Relaxed point defects in Mo7Al6B28 (P6/m)

Each is one defect in a periodic cell, named by the atoms that it adds and removes. Nearby atoms may have rearranged, and its site needn't be the most stable one. Unless it was free, the lattice is the bulk crystal's, which may come from another functional.

One Al vacancy (Al17B84Mo21), relaxed in r2SCAN:
122
Lattice="3.9194 -6.7885 6.7293 -7.8387 0 6.7293 -3.9194 -6.7885 -6.7293" pbc="T T T"
B -2.243 -10.981 -1.723
B -1.678 -9.365 -1.731
B -4.481 -8.403 -1.726
B -2.807 -8.073 -1.722
B -7.284 -7.436 -1.72
B -5.597 -7.113 -1.725
B -2.241 -6.464 -1.675
B -8.394 -6.139 -1.716
B -5.03 -5.501 -1.718
B -3.358 -5.171 -1.674
B -2.79 -3.558 -1.718
B -1.117 -3.234 -1.714
Mo -0.552 -10.677 0.007
Mo -3.363 -9.693 0
Mo -6.15 -8.722 0
Mo -8.968 -7.75 0.006
Mo -1.132 -7.752 -0.008
Mo -3.917 -6.784 0.001
Mo -6.711 -5.82 0.009
Mo -1.684 -4.854 -0.038
Mo -4.471 -3.889 -0.005
Mo -2.231 -1.932 -0.011
B -1.112 -12.29 1.719
B 0.563 -11.959 1.675
B -3.915 -11.314 1.75
B -2.235 -10.989 1.727
B -6.717 -10.337 1.728
B -5.038 -10.024 1.73
B -1.675 -9.382 1.718
B 0.002 -9.059 1.73
B -7.841 -9.046 1.741
B -4.481 -8.399 1.742
B -10.644 -8.073 1.717
B -2.801 -8.081 1.732
B -7.287 -7.435 1.713
B 0.558 -7.442 1.721
B -5.602 -7.107 1.738
B -10.078 -6.465 1.676
B -2.24 -6.468 1.733
B -8.402 -6.131 1.72
B -0.552 -6.142 1.716
B -5.037 -5.498 1.734
B -3.359 -5.179 1.736
B -7.837 -4.52 1.734
B 0.002 -4.526 1.74
B -6.157 -4.197 1.702
B -2.798 -3.552 1.716
B -1.12 -3.239 1.719
B -5.599 -2.583 1.729
B -3.92 -2.263 1.739
B -0.561 -1.614 1.724
B -1.677 -0.322 1.724
Al -2.687 -12.622 3.366
Al -5.665 -11.695 3.37
Al -0.343 -10.883 3.365
Al -8.383 -10.72 3.366
Al -3.361 -9.619 3.368
Al 1.753 -8.772 3.364
Al -6.115 -8.638 3.368
Al -1.185 -7.765 3.363
Al -9.147 -7.519 3.365
Al 1.219 -5.866 3.362
Al -6.751 -5.803 3.366
Al -1.743 -4.918 3.359
Al -4.479 -3.982 3.362
Al -7.37 -2.894 3.365
Al 0.555 -2.8 3.361
Al -2.176 -1.878 3.362
Al -5.145 -0.956 3.368
B -6.162 -13.254 4.996
B -7.278 -11.961 4.998
B -3.914 -11.313 4.992
B -2.235 -10.989 5.005
B -6.717 -10.336 5.016
B -5.038 -10.024 5.01
B -1.672 -9.381 5.013
B -0.001 -9.055 4.998
B -7.841 -9.048 4.992
B -4.48 -8.397 4.993
B -2.801 -8.08 4.998
B -7.288 -7.435 5.023
B 0.559 -7.442 5.004
B -5.6 -7.106 4.995
B 2.242 -7.11 4.989
B -2.241 -6.469 4.991
B -8.401 -6.131 5.009
B -0.553 -6.143 4.998
B -5.038 -5.499 4.993
B 2.802 -5.495 4.993
B -3.36 -5.178 4.988
B -7.838 -4.522 4.999
B 0.002 -4.527 4.981
B -6.156 -4.198 5.023
B -2.798 -3.553 4.996
B -1.12 -3.24 5
B -5.595 -2.588 5.011
B -3.917 -2.265 4.98
B -8.397 -1.609 5.009
B -6.722 -1.292 4.995
Mo -7.834 -13.572 6.727
Mo -3.363 -9.686 6.741
Mo -6.151 -8.72 6.739
Mo -1.131 -7.752 6.731
Mo -3.919 -6.785 6.73
Mo -6.707 -5.821 6.722
Mo 1.123 -5.818 6.729
Mo -1.686 -4.857 6.728
Mo -4.472 -3.889 6.726
Mo -7.283 -2.902 6.721
Mo -5.603 -11.643 6.77
B -5.036 -10.024 8.441
B -4.477 -8.396 8.449
B -6.711 -10.348 8.452
B -2.805 -8.08 8.47
B 0.555 -7.435 8.452
B -5.595 -7.111 8.464
B -2.245 -6.465 8.469
B -0.556 -6.14 8.459
B -5.036 -5.495 8.465
B -3.36 -5.172 8.467
B -6.162 -4.194 8.452
B -5.593 -2.581 8.456
